Relaxed point defects in SiTeS (P21/c)

Each is one defect in a periodic cell, named by the atoms that it adds and removes. Nearby atoms may have rearranged, and its site needn't be the most stable one. Unless it was free, the lattice is the bulk crystal's, which may come from another functional.

One S vacancy (S15Si16Te16, charge +2), loosely relaxed in r2SCAN+rVV10:
47
Lattice="5.2302 -7.6916 5.7021 5.2302 7.6916 5.7021 -4.3933 0 12.5929" pbc="T T T"
Te 0.765 1.129 3.234
Te 3.249 4.671 5.511
Te 3.546 -3.258 5.662
S 3.842 0.781 5.748
S -0.793 -0.791 6.269
Si 5.87 -6.704 6.401
Si 5.848 0.937 6.517
Si 3.532 4.805 8.026
Si 3.376 -3.135 8.167
S 2.359 -4.934 8.799
Te 2.427 -0.9 8.775
S 2.8 2.946 8.821
S 5.518 4.752 8.847
Te 6.103 0.825 9.037
Si 4.368 -4.774 9.54
Te -1.26 0.903 9.52
Si 4.787 2.899 9.635
Si 2.434 6.756 11.196
Si 2.491 -0.996 11.304
S 9.124 0.924 11.295
Te 1.185 4.667 11.818
Te 1.09 -3 11.863
Te 4.822 -4.53 12.01
S 1.758 0.899 11.977
S 4.464 -0.916 12.136
Te 4.949 3.085 12.156
Si 3.632 -6.645 12.734
S -3.062 -0.933 12.659
Si 3.728 0.98 12.837
Si 1.332 4.815 14.349
Si 1.276 -2.852 14.382
Te 7.467 -0.827 14.379
S 0.613 -4.752 15.136
S 3.285 -2.874 15.141
Te -0.083 -0.869 15.085
S 0.612 2.929 15.076
S 3.298 4.77 15.21
Te 3.908 0.844 15.341
Si 2.623 -4.772 15.878
Si 2.576 2.88 15.938
Si 0.201 6.699 17.486
Si 0.255 -1.048 17.574
S 6.87 0.903 17.666
Te 2.891 -4.717 18.397
S 2.244 -0.913 18.358
Te 2.672 3.034 18.466
Te 5.266 -0.821 20.682

One S vacancy (S15Si16Te16, charge -2), loosely relaxed in r2SCAN+rVV10:
47
Lattice="5.2302 -7.6916 5.7021 5.2302 7.6916 5.7021 -4.3933 0 12.5929" pbc="T T T"
Si 0.652 0.859 0.879
Te 0.814 0.589 3.316
Si 4.415 -0.955 4.84
Te 3.106 -2.876 5.601
S 3.84 0.998 5.579
Te 3.143 4.743 5.577
S -0.851 -0.945 6.382
Si 5.804 0.924 6.4
Si -1.426 1.023 7.094
Si 3.984 -2.614 8.116
Si 3.433 4.787 8.098
Te 1.956 -0.937 8.743
S 3.262 -4.574 8.804
S 5.451 4.735 8.831
Te 6.012 0.758 8.912
S 2.779 2.89 8.863
Si 5.344 -4.56 9.469
Te -1.36 0.859 9.644
Si 4.791 2.838 9.604
Si 9.755 -0.959 10.643
Si 2.289 -0.925 11.166
S 9.127 0.924 11.413
Te 1.081 -3.024 11.867
Te 1.052 4.75 11.87
S 4.305 -0.95 11.966
S 1.679 0.97 12.012
Te 5.192 -4.752 12.139
Te 5.084 2.928 12.123
S -3.091 -0.988 12.556
Si 3.686 0.942 12.736
Si 1.241 -2.909 14.382
Si 1.257 4.794 14.383
Te 7.365 -0.859 14.467
Te -0.122 -0.888 14.916
S 0.599 2.894 15.134
S 0.536 -4.777 15.182
S 3.214 -2.956 15.232
S 3.253 4.766 15.168
Te 3.943 0.861 15.255
Si 2.595 2.865 15.921
Si 2.517 -4.838 16.007
Si 7.638 -0.906 16.979
S 7.011 0.997 17.71
S 2.057 -0.938 18.184
Te 2.807 2.937 18.434
Te 2.728 -4.716 18.534
Te 5.099 -0.915 20.718

One S vacancy (S15Si16Te16, charge +1, atomic moments summing to 0.6 μB), relaxed in r2SCAN+rVV10:
47
Lattice="5.2302 -7.6916 5.7021 5.2302 7.6916 5.7021 -4.3933 0 12.5929" pbc="T T T"
Te 0.817 1.125 3.223
Te 3.217 4.703 5.517
Te 3.456 -3.197 5.66
S 3.866 0.819 5.762
S -0.799 -0.818 6.266
Si 5.88 0.937 6.512
Si 3.508 4.792 8.031
Si 3.398 -3.142 8.18
S 2.408 -4.943 8.843
Te 2.374 -0.935 8.773
S 2.807 2.917 8.814
S 5.496 4.757 8.843
Te 6.142 0.853 9.022
Si 4.436 -4.747 9.525
Te -1.229 0.925 9.504
Si 4.795 2.887 9.628
Si 2.446 -0.999 11.295
S 9.134 0.945 11.306
Te 1.142 4.698 11.828
Te 1.032 -2.979 11.88
Te 4.882 -4.544 12.003
S 1.74 0.906 11.975
S 4.422 -0.936 12.12
Te 4.976 3.046 12.142
Si 3.673 -6.643 12.714
S -3.076 -0.943 12.653
Si 3.718 0.974 12.811
Si 1.26 -2.862 14.391
Te 7.447 -0.845 14.388
Si 1.316 4.815 14.353
S 0.625 -4.769 15.147
S 3.27 -2.864 15.142
Te -0.103 -0.886 15.107
S 0.618 2.922 15.089
S 3.291 4.775 15.19
Te 3.916 0.855 15.318
Si 2.639 -4.774 15.882
Si 2.588 2.885 15.933
Si 7.656 -0.935 16.907
Si 0.227 -1.038 17.6
S 6.901 0.924 17.665
Te 2.914 -4.727 18.397
S 2.224 -0.938 18.362
Te 2.736 3.009 18.453
Si 1.493 -6.701 18.992
Te 5.234 -0.838 20.69
Si 5.415 -0.978 23.197

One S vacancy (S15Si16Te16, charge -1, atomic moments summing to 0.5 μB), relaxed in r2SCAN+rVV10:
47
Lattice="5.2302 -7.6916 5.7021 5.2302 7.6916 5.7021 -4.3933 0 12.5929" pbc="T T T"
Si 0.669 0.915 0.81
Te 0.884 0.832 3.285
Si 4.514 -0.992 4.925
Te 3.164 4.721 5.547
Te 3.231 -2.993 5.607
S 3.878 0.93 5.667
S -0.831 -0.904 6.333
Si 5.866 0.935 6.45
Si -1.476 1.027 7.051
Si 3.442 4.781 8.073
Si 3.734 -2.897 8.163
Te 2.117 -0.926 8.743
S 2.784 2.889 8.846
S 5.452 4.742 8.831
S 2.848 -4.763 8.861
Te 6.109 0.819 8.96
Si 4.914 -4.61 9.496
Te -1.304 0.887 9.579
Si 4.789 2.854 9.612
Si 2.349 -0.952 11.21
S 9.135 0.935 11.394
Te 1.065 4.742 11.846
Te 1.044 -2.991 11.867
S 4.342 -0.956 12.035
S 1.699 0.943 12.003
Te 5.079 -4.67 12.095
Te 5.053 2.954 12.124
S -3.089 -0.98 12.603
Si 3.697 0.95 12.767
Si 1.239 -2.895 14.377
Te 7.393 -0.858 14.433
Si 1.275 4.813 14.362
Te -0.117 -0.892 15.006
S 0.583 -4.79 15.149
S 0.609 2.917 15.119
S 3.228 -2.906 15.182
S 3.267 4.789 15.157
Te 3.938 0.876 15.282
Si 2.577 -4.808 15.938
Si 2.601 2.894 15.917
Si 7.644 -0.918 16.945
S 6.974 0.975 17.679
S 2.142 -0.945 18.271
Te 2.801 2.974 18.432
Te 2.815 -4.735 18.456
Te 5.152 -0.879 20.718
Si 5.376 -0.963 23.234

One Te vacancy (S16Si16Te15, charge +2), loosely relaxed in r2SCAN+rVV10:
47
Lattice="5.2302 -7.6916 5.7021 5.2302 7.6916 5.7021 -4.3933 0 12.5929" pbc="T T T"
Te 3.318 -3.074 5.524
Te 3.189 4.623 5.601
S 3.873 0.9 5.669
S -0.932 -1.025 6.333
Si 5.875 0.966 6.466
Si -1.613 0.821 7.122
Si 3.377 -2.83 8.003
Si 3.479 4.824 8.119
Te 2.08 -0.823 8.692
S 2.705 -4.751 8.881
S 2.812 2.945 8.897
S 5.481 4.816 8.86
S 5.332 -2.8 9.007
Te 6.123 0.878 8.972
Te -1.285 0.849 9.625
Si 4.831 2.916 9.641
Si 4.383 -4.335 10.014
Si 2.378 -0.901 11.218
S 9.149 0.926 11.216
Te 1.101 -2.968 11.85
Te 1.033 4.666 11.84
S 4.378 -0.9 11.982
S 1.717 0.972 12.004
Te 5.222 -4.989 12.162
Te 5.053 3.007 12.153
S -3.103 -1.052 12.604
Si 3.722 0.982 12.786
Si 1.325 -2.837 14.356
Te 7.427 -0.789 14.388
Si 1.297 4.745 14.353
Te -0.054 -0.866 15.018
S 0.679 -4.747 15.128
S 3.341 -2.868 15.138
S 3.289 4.756 15.132
S 0.627 2.879 15.153
Te 3.962 0.846 15.29
Si 2.672 -4.752 15.863
Si 2.632 2.866 15.931
Si 7.544 -0.978 16.901
Si 0.195 -0.974 17.517
Si 0.091 6.58 17.466
S 6.896 0.928 17.704
S 2.176 -0.937 18.322
Si 1.562 -6.756 18.431
Te 2.836 2.978 18.438
Te 2.905 -4.735 18.489
Te 5.154 -0.933 20.679

One Te vacancy (S16Si16Te15, charge -2), loosely relaxed in r2SCAN+rVV10:
47
Lattice="5.2302 -7.6916 5.7021 5.2302 7.6916 5.7021 -4.3933 0 12.5929" pbc="T T T"
Si 0.724 0.826 1.197
Si 4.512 -1.007 4.932
Te 3.174 4.76 5.518
Te 3.211 -3.023 5.579
S 3.839 0.91 5.65
S -0.763 -0.852 6.302
Si 5.84 0.948 6.421
Si -1.43 1.062 7.102
Si 3.461 4.827 8.012
Si 3.465 -3 8.123
Te 2.181 -0.887 8.719
S 2.641 -4.786 8.832
S 5.429 -3.097 8.826
S 2.777 2.947 8.811
S 5.472 4.768 8.777
Te 6.122 0.883 8.934
Si 4.805 -5.219 9.456
Te -1.31 0.872 9.614
Si 4.782 2.906 9.573
Si 2.377 -0.959 11.21
Si 2.473 6.794 11.249
S 9.194 0.906 11.478
Te 1.057 4.789 11.806
Te 1.026 -2.961 11.865
S 4.371 -0.928 12.018
S 1.71 0.95 11.951
Te 4.989 -4.608 12.137
Te 5.017 3.004 12.086
S -3.05 -1.042 12.59
Si 3.702 0.976 12.736
Si 1.227 4.855 14.324
Si 1.26 -2.88 14.383
Te 7.515 -0.771 14.438
Te -0.128 -0.877 15.021
S 0.623 -4.768 15.149
S 0.581 2.932 15.053
S 3.233 4.803 15.103
S 3.246 -2.871 15.151
Te 3.931 0.913 15.25
Si 2.562 2.917 15.863
Si 2.625 -4.776 15.989
S 7.005 0.962 17.715
S 2.124 -0.951 18.297
Te 2.831 -4.738 18.444
Te 2.749 2.99 18.38
Te 5.15 -0.837 20.721
Si 5.459 -0.917 23.265

One Te vacancy (S16Si16Te15, charge +1, atomic moments summing to 0.5 μB), loosely relaxed in r2SCAN+rVV10:
47
Lattice="5.2302 -7.6916 5.7021 5.2302 7.6916 5.7021 -4.3933 0 12.5929" pbc="T T T"
Te 3.337 -3.068 5.511
Te 3.22 4.688 5.549
S 3.896 0.876 5.638
S -0.918 -1.05 6.319
Si 5.894 0.958 6.441
Si 5.805 -6.701 6.467
Si -1.578 0.807 7.113
Si 3.404 -2.832 7.985
Si 3.474 4.81 8.059
Te 2.073 -0.837 8.667
S 5.476 4.777 8.818
S 2.75 -4.754 8.862
S 2.787 2.948 8.876
S 5.371 -2.79 8.962
Te 6.115 0.878 8.951
Te -1.265 0.832 9.603
Si 4.804 2.903 9.615
Si 4.467 -4.367 9.953
Si 2.379 -0.931 11.194
S 9.065 0.956 11.303
Te 1.107 -2.996 11.828
Te 0.978 4.694 11.847
S 4.377 -0.913 11.964
S 1.712 0.956 11.951
Te 5.245 -5 12.129
Te 5.031 2.998 12.128
S -3.145 -0.948 12.712
Si 3.707 0.971 12.754
Si 1.337 -2.892 14.343
Te 7.419 -0.825 14.403
Si 1.27 4.792 14.364
Te -0.015 -0.88 14.984
S 0.667 -4.781 15.118
S 3.345 -2.939 15.101
S 0.6 2.905 15.134
S 3.276 4.753 15.116
Te 3.931 0.849 15.259
Si 2.652 -4.798 15.922
Si 2.602 2.874 15.906
Si 7.553 -0.999 16.903
Si 0.24 -0.992 17.485
S 6.939 0.932 17.672
S 2.209 -0.946 18.324
Te 2.824 2.987 18.416
Te 2.875 -4.725 18.451
Te 5.199 -0.859 20.716
Si 5.368 -0.963 23.228

One Te vacancy (S16Si16Te15, charge -1, atomic moments summing to 0.5 μB), relaxed in r2SCAN+rVV10:
47
Lattice="5.2302 -7.6916 5.7021 5.2302 7.6916 5.7021 -4.3933 0 12.5929" pbc="T T T"
Te 3.19 -2.956 5.511
S 3.874 0.934 5.578
Te 3.183 4.827 5.582
S -0.803 -1.056 6.369
Si 5.845 0.988 6.422
Si 5.326 -6.219 6.73
Si -1.338 0.934 7.047
Si 3.498 -3.027 8.037
Si 3.447 4.818 8.081
S 2.696 -4.857 8.733
S 5.501 -3.242 8.683
Te 2.26 -0.931 8.704
S 2.727 2.945 8.843
S 5.455 4.721 8.828
Te 6.03 0.825 8.924
Si 4.825 -5.343 9.038
Te -1.144 0.888 9.584
Si 4.733 2.861 9.605
Si 9.674 -0.75 10.829
Si 2.454 -1.025 11.209
S 8.756 1.128 11.241
Si 2.44 6.716 11.312
Te 5.227 -4.941 11.797
Te 1.13 -3.051 11.83
S 1.763 0.877 11.939
Te 0.98 4.78 11.945
S 4.431 -0.988 12.052
Te 4.985 2.975 12.106
Si 3.737 0.914 12.767
S -3.464 -0.531 13.261
Si 1.351 -2.927 14.337
Te 7.487 -0.79 14.503
Si 1.287 4.867 14.452
Te 0 -0.902 14.976
S 0.69 -4.817 15.088
S 3.355 -2.961 15.074
S 0.605 2.959 15.17
S 3.312 4.768 15.156
Te 3.944 0.861 15.286
Si 2.681 -4.832 15.918
Si 2.614 2.891 15.917
Si 0.193 -0.983 17.489
S 7.064 0.921 17.77
S 2.17 -0.911 18.325
Te 2.718 -4.576 18.409
Te 2.82 3.011 18.429
Te 5.314 -0.745 20.869

One Si vacancy (S16Si15Te16, charge -4), loosely relaxed in r2SCAN+rVV10:
47
Lattice="5.2302 -7.6916 5.7021 5.2302 7.6916 5.7021 -4.3933 0 12.5929" pbc="T T T"
Te 1.001 0.846 3.244
Te 3.324 -3.085 5.623
S 3.861 0.915 5.633
Te 3.247 4.647 5.57
S -0.837 -0.927 6.37
Si 5.862 0.953 6.416
Si -1.5 0.994 7.112
Si 3.486 4.804 8.002
Si 3.602 -2.954 8.143
Te 2.214 -0.91 8.699
S 2.903 -4.773 8.949
S 5.56 -2.927 8.936
Te 6.229 0.924 8.925
S 2.813 2.947 8.898
S 5.485 4.79 8.854
Si 5 -4.945 9.65
Te -1.351 0.901 9.617
Si 4.831 2.903 9.593
Si 9.849 -0.795 10.825
Si 2.389 -0.959 11.208
Si 2.421 6.7 11.231
S 8.682 0.756 11.394
Te 1.003 -2.932 11.834
Te 0.948 4.76 11.808
S 4.382 -0.916 12.015
S 1.72 0.943 11.961
Te 5.075 2.968 12.12
Te 4.984 -4.651 12.195
S -3.076 -1.148 12.463
Si 3.709 0.981 12.762
Si 1.122 4.876 14.334
Si 1.272 -2.88 14.367
Te 7.492 -0.806 14.421
Te -0.196 -0.934 15.005
S 3.188 4.782 15.01
S 3.272 -2.845 15.053
S 0.532 2.933 15.1
S 0.658 -4.749 15.153
Te 3.901 0.94 15.278
Si 2.518 2.961 15.868
Si 2.656 -4.697 16.085
Si 0.13 -1 17.512
S 6.977 0.913 17.669
S 2.134 -0.959 18.286
Te 2.877 -4.774 18.447
Te 2.754 3.012 18.385
Te 5.057 -0.873 20.782

One Si vacancy (S16Si15Te16, charge -3, atomic moments summing to 0.6 μB), loosely relaxed in r2SCAN+rVV10:
47
Lattice="5.2302 -7.6916 5.7021 5.2302 7.6916 5.7021 -4.3933 0 12.5929" pbc="T T T"
Te 1.039 1.078 2.875
Si 4.513 -1.01 4.92
Te 3.311 -3.09 5.631
S 3.813 0.902 5.604
Te 3.292 4.593 5.56
S -0.825 -0.938 6.312
Si 5.812 0.983 6.401
Si -1.499 0.957 7.087
Si 3.493 4.824 7.996
Si 3.54 -2.88 8.143
Te 2.141 -0.875 8.741
S 5.494 4.796 8.838
S 5.506 -2.817 8.945
Te 6.16 0.924 8.903
S 2.788 2.999 8.925
S 2.877 -4.717 8.968
Si 4.975 -4.83 9.585
Te -1.317 0.852 9.607
Si 4.814 2.925 9.601
Si 9.798 -0.809 10.803
Si 2.411 6.697 11.194
Si 2.386 -0.975 11.25
S 8.559 0.691 11.408
Te 0.992 4.743 11.845
Te 1.063 -3.001 11.884
S 4.387 -0.936 12.025
S 1.725 0.925 11.999
Te 5.107 -4.77 12.14
Te 5.078 2.97 12.125
S -3.109 -1.039 12.467
Si 3.73 0.969 12.767
Si 1.283 -2.942 14.418
Te 7.536 -0.745 14.391
Si 1.186 4.877 14.371
Te -0.149 -0.972 15.002
S 3.246 4.787 15.049
S 0.592 2.928 15.116
S 0.619 -4.806 15.207
S 3.271 -2.952 15.175
Te 3.948 0.935 15.277
Si 2.576 2.951 15.886
Si 2.607 -4.821 16.101
S 6.973 0.9 17.686
S 2.117 -0.922 18.28
Te 2.787 2.997 18.406
Te 2.845 -4.761 18.534
Te 5.058 -0.889 20.769

One interstitial S atom (S17Si16Te16, charge -2), loosely relaxed in r2SCAN+rVV10:
49
Lattice="5.2302 -7.6916 5.7021 5.2302 7.6916 5.7021 -4.3933 0 12.5929" pbc="T T T"
Si 0.636 0.911 0.828
Te 0.905 0.913 3.333
Si 4.551 -1.125 5.169
Te 2.376 -2.449 5.503
Te 3.101 4.721 5.562
S 4.066 0.929 5.714
S -1.025 -1.1 6.318
S 5.452 -2.17 6.798
Si -1.659 0.769 7.129
Si 3.658 -2.751 7.83
Si 3.396 4.759 8.047
S 2.984 -4.766 8.419
Te 2.133 -0.915 8.711
S 5.42 4.797 8.705
Te 6.247 0.927 8.868
S 2.798 2.876 8.859
Si 4.859 2.889 9.525
S 5.276 -2.813 9.565
Te -1.403 0.702 9.635
Si 4.695 -4.797 9.686
Si 9.762 -1.011 10.655
Si 2.436 -0.945 11.196
S 9.12 0.906 11.385
Te 1.1 -2.956 11.888
Te 0.904 4.606 11.86
S 4.41 -0.846 12.021
S 1.697 0.93 11.967
Te 5.085 3.008 12.038
Te 4.875 -4.924 12.216
S -3.119 -0.994 12.675
Si 3.7 1.049 12.718
Si 1.311 -2.924 14.418
Te 7.265 -0.926 14.425
Si 1.231 4.735 14.366
S 3.278 4.764 14.994
S 0.607 -4.806 15.21
S 3.321 -3.027 15.183
Te 0.108 -0.912 15.167
Te 4.014 0.909 15.209
S 0.647 2.858 15.201
Si 2.682 2.918 15.92
Si 2.612 -4.897 15.951
Si 7.453 -1.058 16.934
S 6.795 0.811 17.749
S 2.704 -0.354 17.86
Te 3.003 -4.928 18.442
Te 2.836 3.302 18.385
Si 1.719 1.112 18.901
Te 5.072 -0.978 20.733

One interstitial S atom (S17Si16Te16, charge -1, atomic moments summing to 0.6 μB), loosely relaxed in r2SCAN+rVV10:
49
Lattice="5.2302 -7.6916 5.7021 5.2302 7.6916 5.7021 -4.3933 0 12.5929" pbc="T T T"
Si 0.691 0.912 0.821
Te 0.922 0.923 3.336
Te 2.34 -2.529 5.497
Te 3.118 4.738 5.545
S 3.974 0.925 5.819
S -0.965 -1.057 6.328
S 5.143 -2.583 6.396
Si -1.618 0.825 7.111
Si 3.559 -2.765 7.905
Si 3.412 4.757 8.038
S 2.926 -4.77 8.487
Te 2.1 -0.873 8.732
S 5.444 4.76 8.709
Te 6.236 0.911 8.908
S 2.811 2.873 8.856
S 5.287 -2.781 9.395
Te -1.336 0.739 9.613
Si 4.845 2.883 9.577
Si 4.713 -4.776 9.658
Si 2.408 -0.941 11.225
S 9.184 0.967 11.37
Te 1.095 -2.961 11.931
Te 0.983 4.613 11.859
S 4.398 -0.854 12.008
S 1.678 0.935 11.981
Te 5.088 2.997 12.09
Te 4.891 -4.851 12.177
S -3.111 -1.015 12.686
Si 3.681 1.033 12.73
Te 7.321 -0.914 14.424
Si 1.263 4.741 14.371
Si 1.317 -2.919 14.455
S 3.305 4.737 15.027
Te -0.024 -0.947 15.136
S 3.325 -2.964 15.22
Te 3.977 0.88 15.214
S 0.637 2.878 15.214
S 0.646 -4.794 15.275
Si 2.666 2.899 15.93
Si 2.672 -4.873 15.966
Si 7.513 -1.04 16.929
Si 0.304 -0.958 17.674
S 6.846 0.838 17.716
S 2.503 -0.39 17.894
Te 3.138 -4.997 18.445
Te 2.839 3.272 18.412
Si 1.633 1.162 18.992
Te 5.144 -0.941 20.73
Si 5.383 -0.976 23.248

One interstitial Te atom (S16Si16Te17, charge -2), relaxed in r2SCAN+rVV10:
49
Lattice="5.2302 -7.6916 5.7021 5.2302 7.6916 5.7021 -4.3933 0 12.5929" pbc="T T T"
Si 0.692 0.882 0.847
Te 0.907 0.909 3.354
Si 4.235 -1.06 4.983
Si 4.558 6.679 4.991
Te 2.216 -2.384 5.524
S 4.234 1.042 5.516
Te 3.061 4.76 5.572
S -1.071 -1.119 6.296
Te 5.745 -2.193 6.602
Si -1.694 0.748 7.113
Si 3.627 -2.787 7.85
Si 3.343 4.771 8.05
S 2.927 -4.785 8.454
Te 2.137 -0.931 8.737
S 5.372 4.801 8.693
Te 6.188 0.923 8.864
S 2.754 2.885 8.864
Si 4.815 2.892 9.519
S 5.278 -2.836 9.57
Te -1.401 0.667 9.61
Si 4.667 -4.815 9.686
Si 2.423 -0.96 11.224
S 9.191 0.943 11.392
Te 1.109 -2.999 11.9
S 1.665 0.925 11.946
Te 0.912 4.589 11.875
Te 5.041 2.984 12.031
S 4.385 -0.851 12.069
Te 4.839 -4.946 12.2
Si 3.651 1.05 12.744
Te -1.975 2.518 12.698
S -3.115 -1.054 12.753
Si 1.306 -2.949 14.435
Te 7.232 -0.898 14.424
Si 1.223 4.767 14.374
Te 0.046 -0.901 15.038
S 3.281 4.737 14.977
S 3.322 -3.03 15.194
Te 3.891 0.87 15.236
S 0.592 2.924 15.239
S 0.612 -4.791 15.312
Si 2.632 2.933 15.949
Si 2.654 -4.921 15.955
Si 7.405 -1.054 16.923
S 6.757 0.807 17.754
S 3.193 -0.202 18.045
Te 2.785 3.379 18.402
Si 1.854 1.098 18.898
Te 5.135 -0.907 20.785

One interstitial Te atom (S16Si16Te17, charge -1, atomic moments summing to 0.6 μB), loosely relaxed in r2SCAN+rVV10:
49
Lattice="5.2302 -7.6916 5.7021 5.2302 7.6916 5.7021 -4.3933 0 12.5929" pbc="T T T"
Si 0.691 0.841 0.864
Te 0.888 0.833 3.37
Si 4.041 -0.937 4.864
Si 4.538 6.685 4.994
Te 2.298 -2.556 5.53
S 4.073 1.118 5.517
Te 3.078 4.741 5.572
S -1.015 -1.052 6.331
Si -1.662 0.828 7.115
Si 3.701 -2.792 7.912
Si 3.34 4.751 8.055
S 2.98 -4.781 8.501
S 5.379 4.708 8.699
Te 2.156 -0.956 8.753
Te 6.093 0.849 8.867
S 2.697 2.877 8.867
S 5.428 -2.875 9.375
Si 4.739 2.839 9.548
Te -1.37 0.729 9.606
Si 4.744 -4.834 9.692
Si 2.437 -0.991 11.243
S 9.195 0.95 11.405
Te 1.127 -3.028 11.946
Te 0.959 4.628 11.886
S 4.424 -0.897 12.046
S 1.699 0.897 11.972
Te 5.003 2.982 12.053
Te 4.872 -4.852 12.208
Si 3.69 0.99 12.747
S -3.136 -1.094 12.751
Te -2.006 2.53 12.766
Te 7.294 -0.886 14.438
Si 1.268 4.791 14.385
Si 1.287 -2.918 14.486
Te -0.042 -0.857 14.952
S 3.316 4.777 15.024
Te 3.965 0.91 15.233
S 0.645 2.927 15.221
S 3.295 -2.968 15.265
S 0.609 -4.76 15.369
Si 2.671 2.946 15.939
Si 2.656 -4.884 16.001
Si 7.463 -1.018 16.937
S 6.798 0.854 17.734
S 2.981 -0.266 18.098
Te 2.817 3.305 18.419
Te 1.3 -2.198 18.782
Si 1.68 1.13 18.935
Te 5.157 -0.905 20.792

One interstitial Te atom (S16Si16Te17, charge -3, atomic moments summing to 0.5 μB), loosely relaxed in r2SCAN+rVV10:
49
Lattice="5.2302 -7.6916 5.7021 5.2302 7.6916 5.7021 -4.3933 0 12.5929" pbc="T T T"
Si 0.681 0.889 0.859
Te 0.895 0.924 3.37
Si 4.22 -1.05 5.007
Te 2.175 -2.332 5.545
S 4.258 1.055 5.529
Te 3.094 4.741 5.549
Te 5.713 -2.212 6.618
Si -1.778 0.689 7.097
Si 3.596 -2.781 7.88
Si 3.317 4.753 8.022
S 2.872 -4.776 8.478
S 5.337 4.787 8.699
Te 2.125 -0.911 8.761
S 2.741 2.846 8.804
Te 6.233 0.937 8.878
Si 4.784 2.866 9.495
S 5.236 -2.851 9.598
Te -1.448 0.63 9.595
Si 4.619 -4.828 9.702
Si 9.753 -0.971 10.669
Si 2.39 -0.96 11.249
S 9.178 0.975 11.434
Te 0.847 4.53 11.765
Te 1.078 -2.997 11.924
S 1.643 0.927 11.972
Te 5.002 2.974 12.01
S 4.071 6.531 11.96
S 4.355 -0.865 12.083
Te 4.773 -5.001 12.211
Te -1.964 2.509 12.707
S -3.153 -1.048 12.767
Si 3.634 1.04 12.768
Si 1.54 4.958 14.27
Te 7.231 -0.89 14.361
Si 1.311 -2.94 14.454
Te 0.044 -0.89 15.066
S 0.802 3.103 15.144
S 3.619 4.712 15.081
S 3.336 -3.036 15.212
Te 3.89 0.825 15.248
S 0.612 -4.784 15.316
Si 2.658 -4.93 15.962
Si 2.779 2.99 15.956
Si 7.305 -1.109 16.868
S 6.689 0.77 17.727
S 3.174 -0.254 18.049
Te 2.847 3.355 18.434
Si 1.885 1.093 18.899
Te 5.096 -0.882 20.824

One interstitial Si atom (S16Si17Te16, charge +4), loosely relaxed in r2SCAN+rVV10:
49
Lattice="5.2302 -7.6916 5.7021 5.2302 7.6916 5.7021 -4.3933 0 12.5929" pbc="T T T"
Si 0.558 0.94 1.046
Te 0.89 0.88 3.502
Si 4.612 6.779 5.073
Te 3.312 4.714 5.488
Te 3.543 -3.106 5.625
S 4.145 0.845 5.704
S -1.169 -1.001 6.305
Si 3.531 4.742 8.035
Si 3.509 -2.845 8.153
Te 2.088 -0.85 8.645
S 2.887 2.8 8.666
S 5.518 4.741 8.822
S 2.802 -4.754 8.854
Te 6.268 0.78 9.013
S 5.463 -2.877 9.062
Si 4.846 2.828 9.543
Te -1.895 0.594 9.565
Si 4.741 -4.787 9.753
Si 2.303 -0.954 11.157
S 9.122 0.982 11.471
Te 1.043 -3.026 11.814
S 4.303 -0.909 11.928
S 1.589 0.92 11.93
Te 0.733 4.801 11.931
Te 4.912 3.014 12.038
Te 4.912 -4.778 12.293
Si 3.441 -6.749 12.689
Si 3.608 0.975 12.665
S -3.036 -0.867 12.792
Si 1.243 -2.855 14.305
Te 7.248 -0.998 14.261
Si 1.519 4.745 14.376
Te 0.07 -0.761 14.996
S 3.512 4.688 15.031
S 3.263 -3.026 15.119
S 0.422 -4.639 15.242
Te 3.944 0.802 15.175
S 0.706 2.993 15.219
Si 2.412 -4.781 15.934
Si 2.754 2.853 15.933
Si 7.397 -0.853 16.744
Si 0.284 -1.042 17.463
S 6.732 1.036 17.474
S 2.512 -0.809 18.053
Te 3.016 -4.885 18.449
Te 2.951 3.071 18.439
Si 1.713 1.03 19.133
Si 3.717 -2.305 19.177
Te 5.617 -0.679 20.705

One interstitial Si atom (S16Si17Te16, charge +2), relaxed in r2SCAN+rVV10:
49
Lattice="5.2302 -7.6916 5.7021 5.2302 7.6916 5.7021 -4.3933 0 12.5929" pbc="T T T"
Si 0.608 0.895 0.867
Te 0.874 0.86 3.357
Si 4.535 -0.901 5.04
Te 3.259 -2.985 5.572
Te 3.231 4.718 5.557
S 3.895 1 5.74
S -0.864 -0.977 6.279
Si 5.9 0.992 6.537
Si -1.499 0.93 6.965
Si 3.48 -2.887 8.087
Si 3.469 4.816 8.081
Te 2.153 -0.837 8.67
S 5.489 -2.917 8.829
S 2.799 2.919 8.834
S 2.78 -4.745 8.892
S 5.459 4.789 8.88
Te 6.144 0.87 9.041
Te -1.117 0.987 9.523
Si 4.787 -4.772 9.635
Si 4.789 2.892 9.633
Si 2.411 -0.887 11.162
S 9.145 0.953 11.385
Te 0.868 -2.763 11.89
S 1.718 1.041 11.889
Te 1.033 4.715 11.855
S 4.339 -0.91 12.044
Te 5.014 -4.679 12.151
Te 5.01 3.006 12.158
Si -0.671 0.041 12.307
S -3.106 -1.025 12.726
Si 3.717 0.993 12.847
Si 1.232 -2.881 14.423
Te 7.347 -0.855 14.384
Si 1.286 4.822 14.365
S 0.648 -4.82 15.141
Te -0.259 -0.973 15.075
S 3.293 4.755 15.125
S 3.226 -2.84 15.192
S 0.566 2.979 15.197
Te 3.815 0.815 15.34
Si 2.648 -4.787 15.888
Si 2.573 2.911 15.955
Si 7.592 -0.969 16.886
S 6.959 0.944 17.66
S 2.145 -0.911 18.341
Te 3.044 -4.955 18.427
Te 2.827 3.006 18.463
Te 5.268 -0.778 20.683
Si 5.365 -0.958 23.177
